Relaxed structures from a DFT study of C on Si's site at the coherent twin boundary on (111) in SiC (F-43m)

They can include metastable forms and reference structures, such as a clean host or a free molecule. Learned potentials proposed many of the starting structures, and made any amorphous part.

A guest at one site (C169Si167), relaxed in r2SCAN:
336
Lattice="9.2414 -5.3355 0 0 10.671 0 0 0 35.2273" pbc="T T T"
Si 4.622 -2.668 -0.003
Si 7.702 -2.668 -0.003
Si 7.702 2.668 -0.003
Si 0.001 5.336 -0.003
Si 6.162 5.336 -0.003
Si 1.541 8.003 -0.003
C 4.621 -2.668 1.886
C 7.701 -2.667 1.886
C 0 0 1.885
C 3.081 0 1.885
C 6.161 0 1.885
C 1.54 2.668 1.885
C 4.621 2.668 1.885
C 7.702 2.668 1.886
C 0 5.336 1.886
C 3.081 5.336 1.885
C 6.161 5.336 1.886
C 1.54 8.003 1.886
Si 6.161 -3.557 2.517
Si 1.54 -0.889 2.514
Si 4.621 -0.889 2.514
Si 7.701 -0.889 2.515
Si 0 1.779 2.514
Si 3.081 1.779 2.513
Si 6.161 1.779 2.514
Si 1.54 4.447 2.514
Si 4.621 4.447 2.514
Si 7.702 4.447 2.515
Si 0 7.114 2.517
Si 3.081 7.114 2.515
C 6.161 -3.556 4.408
C 1.54 -0.889 4.402
C 4.62 -0.889 4.402
C 7.7 -0.888 4.404
C 0 1.779 4.402
C 3.08 1.779 4.401
C 6.161 1.779 4.402
C 1.54 4.447 4.402
C 4.621 4.447 4.402
C 7.702 4.447 4.404
C 0 7.115 4.408
C 3.08 7.114 4.404
Si 7.703 -4.446 5.034
Si 3.08 -1.778 5.031
Si 6.16 -1.776 5.034
Si 1.54 0.89 5.029
Si 4.62 0.89 5.029
Si 7.699 0.89 5.034
Si -0.001 3.558 5.031
Si 3.08 3.557 5.029
Si 6.161 3.558 5.031
Si 1.541 6.224 5.034
Si 4.619 6.224 5.034
Si 0 8.895 5.034
C 7.705 -4.446 6.924
C 3.08 -1.779 6.918
C 6.158 -1.774 6.924
C 9.24 -1.778 6.918
C 1.542 0.891 6.916
C 4.618 0.891 6.916
C 7.696 0.89 6.924
C 3.08 3.555 6.916
C 6.161 3.558 6.918
C 1.542 6.221 6.924
C 4.618 6.221 6.924
C 0.002 8.897 6.924
Si 3.08 0.001 7.549
Si 1.54 2.668 7.549
Si 4.619 2.668 7.55
Si 7.699 -2.665 7.553
Si 0.01 0.007 7.563
Si 6.15 0.007 7.563
Si 9.238 0 7.553
Si 7.702 2.671 7.553
Si 3.08 5.324 7.563
Si 6.163 5.336 7.553
Si 1.541 8.001 7.553
Si 4.619 8.001 7.553
C 7.696 -2.662 9.444
C 3.08 -0.001 9.439
C 9.234 0.001 9.444
C 1.538 2.669 9.439
C 4.621 2.669 9.439
C 7.705 2.674 9.444
C 6.167 5.337 9.444
C 1.542 7.997 9.444
C 4.617 7.997 9.444
C 0.022 0.013 9.469
C 6.138 0.013 9.468
C 3.08 5.31 9.468
Si 7.709 -4.441 10.07
Si 6.151 -1.773 10.07
Si 9.238 -1.777 10.067
Si 1.576 0.911 10.099
Si 4.584 0.911 10.099
Si 7.692 0.895 10.07
Si 3.08 3.516 10.099
Si 6.162 3.559 10.067
Si 1.539 6.215 10.07
Si 4.62 6.215 10.07
Si 0.008 8.898 10.07
Si 3.08 8.89 10.067
C 7.73 -4.437 11.952
C 6.138 -1.757 11.952
C 9.233 -1.774 11.951
C 7.671 0.898 11.952
C 1.706 0.986 12.017
C 4.453 0.986 12.017
C 3.08 3.365 12.017
C 6.168 3.561 11.951
C 1.547 6.195 11.952
C 4.613 6.195 11.952
C 0.022 8.914 11.952
C 3.08 8.884 11.951
Si 6.16 -3.557 12.578
Si 1.576 -0.854 12.584
Si 4.584 -0.854 12.584
Si 7.691 -0.884 12.577
Si 0.048 1.792 12.584
C 3.08 1.779 12.577
Si 6.112 1.792 12.584
Si 1.552 4.398 12.584
Si 4.608 4.398 12.584
Si 7.71 4.452 12.577
Si -0.001 7.114 12.578
Si 3.08 7.104 12.577
C 3.08 1.778 14.253
C 6.161 -3.557 14.46
C 9.24 -3.557 14.461
C 4.62 -0.891 14.461
C 7.7 -0.889 14.461
C 6.162 1.779 14.461
C 1.539 4.447 14.461
C 4.622 4.447 14.461
C 7.702 4.447 14.461
C 0 7.114 14.46
C 3.08 7.112 14.461
C 1.54 9.78 14.461
Si 3.08 0.018 15.035
Si 1.556 2.658 15.035
Si 4.605 2.658 15.035
Si 4.62 -2.668 15.085
Si 7.702 -2.668 15.084
Si 0.001 0 15.085
Si 6.16 0 15.086
Si 7.7 2.668 15.084
Si 0 5.335 15.084
Si 3.08 5.334 15.085
Si 6.161 5.335 15.084
Si 1.541 8.003 15.084
C 3.081 0.017 16.938
C 1.556 2.658 16.938
C 4.606 2.658 16.938
C 4.622 -2.667 16.97
C 7.703 -2.67 16.97
C 0 -0.001 16.971
C 6.162 -0.001 16.971
C 7.7 2.666 16.97
C 0.002 5.335 16.97
C 3.081 5.336 16.971
C 6.159 5.335 16.97
C 1.54 8.004 16.97
Si 3.081 -1.77 17.582
Si 6.163 -1.779 17.598
Si 1.543 0.89 17.586
Si 4.619 0.89 17.586
Si 7.702 0.887 17.598
Si 0.009 3.552 17.582
Si 3.081 3.554 17.586
Si 6.153 3.552 17.582
Si 9.24 3.557 17.598
Si 1.542 6.225 17.598
Si 4.62 6.225 17.598
Si 7.701 6.223 17.598
C 3.081 -1.773 19.474
C 6.163 -1.78 19.484
C 1.542 0.889 19.477
C 4.62 0.889 19.477
C 7.703 0.888 19.484
C 0.007 3.553 19.474
C 3.081 3.555 19.477
C 6.156 3.553 19.474
C 1.542 6.225 19.484
C 4.621 6.225 19.484
C 7.701 6.223 19.484
C 0 8.891 19.484
Si 6.162 -3.558 20.113
Si 1.541 -0.888 20.108
Si 4.622 -0.888 20.108
Si 7.706 -0.892 20.108
Si 0.002 1.776 20.108
Si 3.082 1.778 20.108
Si 6.161 1.776 20.108
Si 1.543 4.445 20.108
Si 4.62 4.445 20.108
Si 7.699 4.443 20.108
Si 0.001 7.113 20.113
Si 3.082 7.117 20.108
C 6.162 -3.558 22
C 1.542 -0.89 21.998
C 4.622 -0.89 21.998
C 7.705 -0.891 21.997
C 0.002 1.777 21.998
C 3.082 1.777 21.997
C 6.162 1.777 21.998
C 1.542 4.445 21.998
C 4.622 4.445 21.998
C 7.701 4.444 21.997
C 0.002 7.113 22.001
C 3.082 7.115 21.997
Si 4.622 -2.668 22.627
Si 7.703 -2.669 22.627
Si 0.001 -0.001 22.626
Si 3.082 -0.001 22.627
Si 6.163 -0.001 22.626
Si 1.542 2.667 22.627
Si 4.622 2.667 22.627
Si 7.702 2.666 22.627
Si 0.002 5.334 22.627
Si 3.082 5.335 22.626
Si 6.162 5.334 22.627
Si 1.542 8.003 22.627
C 4.623 -2.668 24.515
C 7.703 -2.669 24.515
C 0.001 -0.001 24.514
C 3.082 -0.001 24.515
C 6.163 -0.001 24.514
C 1.542 2.667 24.515
C 4.622 2.667 24.515
C 7.703 2.667 24.515
C 0.002 5.334 24.515
C 3.082 5.335 24.514
C 6.162 5.334 24.515
C 1.542 8.003 24.515
Si 7.703 -4.447 25.149
Si 3.082 -1.779 25.149
Si 6.163 -1.78 25.149
Si 1.542 0.888 25.148
Si 4.623 0.888 25.148
Si 7.703 0.888 25.149
Si 0.002 3.556 25.149
Si 3.082 3.556 25.148
Si 6.163 3.556 25.149
Si 1.542 6.224 25.149
Si 4.622 6.224 25.149
Si 0.002 8.891 25.149
C 7.703 -4.447 27.043
C 3.082 -1.779 27.043
C 6.163 -1.779 27.043
C 1.542 0.888 27.043
C 4.623 0.888 27.043
C 7.703 0.888 27.043
C 0.002 3.556 27.043
C 3.082 3.556 27.043
C 6.163 3.556 27.043
C 1.542 6.224 27.043
C 4.623 6.224 27.043
C 0.002 8.892 27.043
Si 4.623 -2.669 27.67
Si 7.703 -2.669 27.67
Si 0.002 -0.001 27.67
Si 3.082 -0.001 27.67
Si 6.163 -0.001 27.67
Si 1.542 2.667 27.67
Si 4.623 2.667 27.67
Si 7.703 2.667 27.67
Si 0.002 5.335 27.67
Si 3.082 5.335 27.67
Si 6.163 5.335 27.67
Si 1.542 8.002 27.67
C 4.622 -2.668 29.558
C 7.703 -2.668 29.558
C 0.002 -0.001 29.558
C 3.082 -0.001 29.558
C 6.163 -0.001 29.558
C 1.542 2.667 29.558
C 4.622 2.667 29.558
C 7.703 2.667 29.558
C 0.002 5.335 29.558
C 3.082 5.335 29.558
C 6.163 5.335 29.558
C 1.542 8.003 29.558
Si 6.163 -3.558 30.188
Si 1.542 -0.89 30.188
Si 4.622 -0.89 30.188
Si 7.703 -0.89 30.188
Si 0.002 1.778 30.188
Si 3.082 1.778 30.188
Si 6.163 1.778 30.188
Si 1.542 4.446 30.188
Si 4.622 4.446 30.188
Si 7.703 4.446 30.188
Si 0.002 7.113 30.188
Si 3.082 7.113 30.188
C 6.162 -3.557 32.077
C 1.542 -0.89 32.077
C 4.622 -0.89 32.077
C 7.702 -0.89 32.077
C 0.001 1.778 32.077
C 3.082 1.778 32.077
C 6.162 1.778 32.077
C 1.542 4.446 32.077
C 4.622 4.446 32.077
C 7.703 4.446 32.077
C 0.001 7.114 32.077
C 3.082 7.114 32.077
Si 7.703 -4.446 32.706
Si 3.082 -1.779 32.706
Si 6.162 -1.779 32.706
Si 1.542 0.889 32.706
Si 4.622 0.889 32.706
Si 7.702 0.889 32.706
Si 0.001 3.557 32.706
Si 3.082 3.557 32.706
Si 6.162 3.557 32.706
Si 1.542 6.224 32.706
Si 4.622 6.224 32.706
Si 0.001 8.892 32.706
C 7.702 -4.446 34.595
C 3.081 -1.779 34.595
C 6.162 -1.779 34.595
C 1.541 0.889 34.594
C 4.621 0.889 34.594
C 7.702 0.889 34.595
C 0.001 3.557 34.595
C 3.081 3.557 34.594
C 6.162 3.557 34.595
C 1.541 6.225 34.595
C 4.622 6.225 34.595
C 0.001 8.893 34.595
Si 0.001 0 35.224
Si 3.081 0 35.223
Si 6.162 0 35.224
Si 1.541 2.668 35.223
Si 4.622 2.668 35.223
Si 3.081 5.336 35.224

A guest at one site (C169Si167), relaxed in r2SCAN:
336
Lattice="9.2414 -5.3355 0 0 10.671 0 0 0 35.2273" pbc="T T T"
C 4.622 -2.668 1.883
C 7.702 -2.668 1.883
C 0.001 0 1.883
C 3.081 0 1.883
C 6.162 0 1.883
C 1.541 2.668 1.883
C 4.622 2.668 1.883
C 7.702 2.668 1.883
C 0.001 5.335 1.883
C 3.081 5.335 1.883
C 6.162 5.335 1.883
C 1.541 8.003 1.883
Si 6.162 -3.557 2.512
Si 1.541 -0.889 2.512
Si 4.622 -0.889 2.512
Si 7.702 -0.889 2.512
Si 0.001 1.778 2.512
Si 3.082 1.778 2.512
Si 6.162 1.778 2.512
Si 1.541 4.446 2.512
Si 4.622 4.446 2.512
Si 7.702 4.446 2.512
Si 0.001 7.114 2.512
Si 3.081 7.114 2.512
C 6.162 -3.557 4.401
C 1.541 -0.889 4.4
C 4.621 -0.889 4.401
C 7.702 -0.89 4.401
C 0.001 1.778 4.4
C 3.082 1.779 4.401
C 6.162 1.778 4.401
C 1.541 4.446 4.401
C 4.622 4.447 4.401
C 7.702 4.446 4.4
C 0.001 7.114 4.401
C 3.081 7.114 4.401
Si 7.702 -4.446 5.029
Si 3.081 -1.778 5.029
Si 6.161 -1.779 5.03
Si 1.541 0.889 5.029
Si 4.622 0.89 5.03
Si 7.703 0.889 5.03
Si 0.001 3.557 5.029
Si 3.082 3.557 5.03
Si 6.162 3.557 5.029
Si 1.541 6.224 5.03
Si 4.622 6.225 5.03
Si 0.001 8.892 5.029
C 7.702 -4.446 6.917
C 3.08 -1.778 6.917
C 6.161 -1.779 6.919
C 1.541 0.889 6.917
C 4.622 0.891 6.919
C 7.703 0.888 6.919
C 0.001 3.556 6.917
C 3.082 3.557 6.919
C 6.163 3.558 6.917
C 1.54 6.224 6.919
C 4.621 6.226 6.919
C 0.001 8.892 6.917
Si 0.001 0 7.549
Si 4.618 -2.666 7.554
Si 7.702 -2.668 7.551
Si 3.081 0 7.551
Si 6.162 0 7.551
Si 1.541 2.668 7.551
Si 4.625 2.67 7.554
Si 7.702 2.668 7.551
Si 0.001 5.332 7.554
Si 3.081 5.336 7.551
Si 6.162 5.336 7.551
Si 1.541 8.003 7.551
C 7.7 -2.668 9.445
C 0.001 0 9.442
C 3.081 0.002 9.445
C 6.162 0 9.443
C 1.543 2.667 9.445
C 7.703 2.667 9.445
C 3.081 5.336 9.443
C 6.161 5.337 9.445
C 1.539 8.002 9.445
C 4.614 -2.664 9.451
C 4.629 2.672 9.451
C 0.001 5.327 9.451
Si 7.702 -4.446 10.069
Si 3.071 -1.772 10.082
Si 6.158 -1.777 10.071
Si 1.541 0.889 10.069
Si 4.624 0.891 10.071
Si 7.702 0.886 10.071
Si 0.001 3.545 10.082
Si 3.084 3.558 10.071
Si 6.172 3.563 10.082
Si 1.54 6.222 10.071
Si 4.619 6.227 10.071
Si 0.001 8.893 10.069
C 7.7 -4.445 11.953
C 3.059 -1.766 11.982
C 6.155 -1.777 11.957
C 1.542 0.89 11.953
C 4.626 0.894 11.957
C 7.704 0.883 11.957
C 0 3.532 11.982
C 3.087 3.559 11.957
C 6.183 3.569 11.982
C 1.539 6.219 11.957
C 4.617 6.23 11.957
C 0 8.891 11.953
Si 6.159 -3.556 12.581
Si 1.505 -0.869 12.614
Si 4.613 -0.884 12.585
Si 7.701 -0.899 12.585
Si 0 1.737 12.614
Si 3.083 1.78 12.581
Si 6.17 1.783 12.585
Si 1.541 4.436 12.585
Si 4.63 4.451 12.585
Si 7.738 4.467 12.614
Si 0 7.111 12.581
Si 3.072 7.119 12.585
C 6.154 -3.553 14.466
C 4.591 -0.881 14.468
C 7.709 -0.919 14.468
C 1.374 -0.793 14.533
C 0 1.586 14.533
C 3.088 1.783 14.466
C 6.184 1.8 14.468
C 1.533 4.416 14.468
C 4.651 4.455 14.468
C 7.868 4.542 14.533
C 0 7.105 14.466
C 3.058 7.135 14.468
Si 4.612 -2.663 15.092
Si 7.714 -2.717 15.099
C 0 0 15.093
Si 3.032 0.014 15.099
Si 6.161 0 15.093
Si 1.528 2.619 15.099
Si 4.63 2.673 15.092
Si 7.738 2.703 15.099
Si 0 5.325 15.092
Si 3.081 5.335 15.093
Si 6.21 5.349 15.099
Si 1.504 8.038 15.099
C 0 0 16.769
C 4.62 -2.667 16.976
C 7.7 -2.667 16.976
C 3.082 0 16.976
C 6.161 0 16.975
C 1.542 2.668 16.976
C 4.622 2.668 16.976
C 7.701 2.666 16.976
C 0 5.334 16.976
C 3.081 5.335 16.975
C 6.16 5.336 16.976
C 1.541 8.002 16.976
Si 7.717 -4.456 17.55
Si 3.08 -1.778 17.6
Si 6.161 -1.779 17.6
Si 1.525 0.88 17.55
Si 4.62 0.889 17.6
Si 7.702 0.889 17.6
Si 0 3.555 17.6
Si 3.081 3.556 17.6
Si 6.162 3.557 17.6
Si 1.54 6.225 17.6
Si 4.621 6.225 17.6
Si 0 8.911 17.55
C 7.717 -4.455 19.453
C 3.081 -1.779 19.486
C 6.163 -1.779 19.485
C 1.525 0.88 19.453
C 4.62 0.887 19.485
C 7.701 0.891 19.485
C 0 3.557 19.486
C 3.079 3.556 19.485
C 6.161 3.556 19.486
C 1.541 6.226 19.485
C 4.622 6.223 19.485
C 0 8.91 19.453
Si 6.169 -3.562 20.097
Si 1.538 -0.888 20.101
Si 4.622 -0.891 20.113
Si 7.702 -0.888 20.113
Si 0 1.775 20.101
Si 3.073 1.773 20.097
Si 6.16 1.778 20.113
Si 1.54 4.447 20.113
Si 4.62 4.444 20.113
Si 7.704 4.447 20.101
Si 0 7.123 20.097
Si 3.082 7.114 20.113
C 6.167 -3.561 21.99
C 1.539 -0.889 21.992
C 4.622 -0.891 21.999
C 7.702 -0.889 21.999
C 0 1.777 21.992
C 3.075 1.775 21.99
C 6.16 1.778 21.999
C 1.54 4.447 21.999
C 4.62 4.445 21.999
C 7.703 4.447 21.992
C 0 7.12 21.99
C 3.082 7.113 21.999
Si 4.624 -2.67 22.623
Si 7.703 -2.669 22.623
Si 0 0 22.623
Si 3.079 -0.002 22.623
Si 6.161 0 22.627
Si 1.539 2.667 22.623
Si 4.618 2.665 22.623
Si 7.701 2.669 22.623
Si 0 5.339 22.623
Si 3.081 5.335 22.627
Si 6.163 5.334 22.623
Si 1.541 8.005 22.623
C 4.623 -2.669 24.512
C 7.702 -2.669 24.512
C 0 0 24.512
C 3.08 -0.001 24.512
C 6.161 0 24.514
C 1.54 2.667 24.512
C 4.619 2.666 24.512
C 7.702 2.668 24.512
C 0 5.337 24.512
C 3.081 5.335 24.515
C 6.162 5.335 24.512
C 1.541 8.003 24.512
Si 7.702 -4.447 25.146
Si 3.082 -1.779 25.145
Si 6.162 -1.779 25.146
Si 1.54 0.889 25.146
Si 4.62 0.888 25.146
Si 7.702 0.89 25.146
Si 0 3.557 25.145
Si 3.08 3.556 25.146
Si 6.161 3.556 25.145
Si 1.541 6.225 25.146
Si 4.622 6.224 25.146
Si 0 8.892 25.146
C 7.702 -4.447 27.04
C 3.081 -1.779 27.039
C 6.162 -1.779 27.04
C 1.541 0.889 27.04
C 4.621 0.889 27.04
C 7.702 0.889 27.04
C 0.001 3.557 27.039
C 3.081 3.556 27.04
C 6.161 3.556 27.039
C 1.541 6.225 27.04
C 4.622 6.224 27.04
C 0.001 8.892 27.04
Si 4.622 -2.668 27.667
Si 7.702 -2.668 27.667
Si 0.001 0 27.667
Si 3.081 -0.001 27.667
Si 6.162 0 27.667
Si 1.541 2.667 27.667
Si 4.621 2.667 27.667
Si 7.702 2.667 27.667
Si 0.001 5.335 27.667
Si 3.081 5.335 27.667
Si 6.162 5.335 27.667
Si 1.541 8.003 27.667
C 4.621 -2.668 29.556
C 7.702 -2.668 29.556
C 0.001 0 29.556
C 3.081 -0.001 29.556
C 6.162 0 29.556
C 1.541 2.667 29.556
C 4.621 2.667 29.556
C 7.702 2.667 29.556
C 0.001 5.335 29.556
C 3.081 5.335 29.556
C 6.162 5.335 29.556
C 1.541 8.003 29.556
Si 6.162 -3.557 30.185
Si 1.541 -0.89 30.185
Si 4.621 -0.89 30.185
Si 7.702 -0.89 30.185
Si 0.001 1.778 30.185
Si 3.081 1.778 30.185
Si 6.162 1.778 30.185
Si 1.541 4.446 30.185
Si 4.621 4.446 30.185
Si 7.702 4.446 30.185
Si 0.001 7.114 30.185
Si 3.081 7.114 30.185
C 6.162 -3.557 32.074
C 1.541 -0.89 32.074
C 4.622 -0.89 32.074
C 7.702 -0.89 32.074
C 0.001 1.778 32.074
C 3.081 1.778 32.074
C 6.162 1.778 32.074
C 1.541 4.446 32.074
C 4.622 4.446 32.074
C 7.702 4.446 32.074
C 0.001 7.114 32.074
C 3.081 7.114 32.074
Si 7.702 -4.447 32.703
Si 3.081 -1.779 32.703
Si 6.162 -1.779 32.703
Si 1.541 0.889 32.703
Si 4.622 0.889 32.703
Si 7.702 0.889 32.703
Si 0.001 3.557 32.703
Si 3.081 3.557 32.703
Si 6.162 3.557 32.703
Si 1.541 6.224 32.703
Si 4.622 6.224 32.703
Si 0.001 8.892 32.703
C 7.702 -4.446 34.592
C 3.081 -1.779 34.592
C 6.162 -1.779 34.592
C 1.541 0.889 34.592
C 4.622 0.889 34.592
C 7.702 0.889 34.592
C 0.001 3.557 34.592
C 3.082 3.557 34.592
C 6.162 3.557 34.592
C 1.541 6.225 34.592
C 4.622 6.225 34.592
C 0.001 8.892 34.592
Si 4.622 -2.668 35.221
Si 7.702 -2.668 35.221
Si 0.001 0 35.221
Si 3.081 0 35.221
Si 6.162 0 35.221
Si 1.541 2.668 35.221
Si 4.622 2.668 35.221
Si 7.702 2.668 35.221
Si 0.001 5.335 35.221
Si 3.081 5.335 35.221
Si 6.162 5.335 35.221
Si 1.541 8.003 35.221
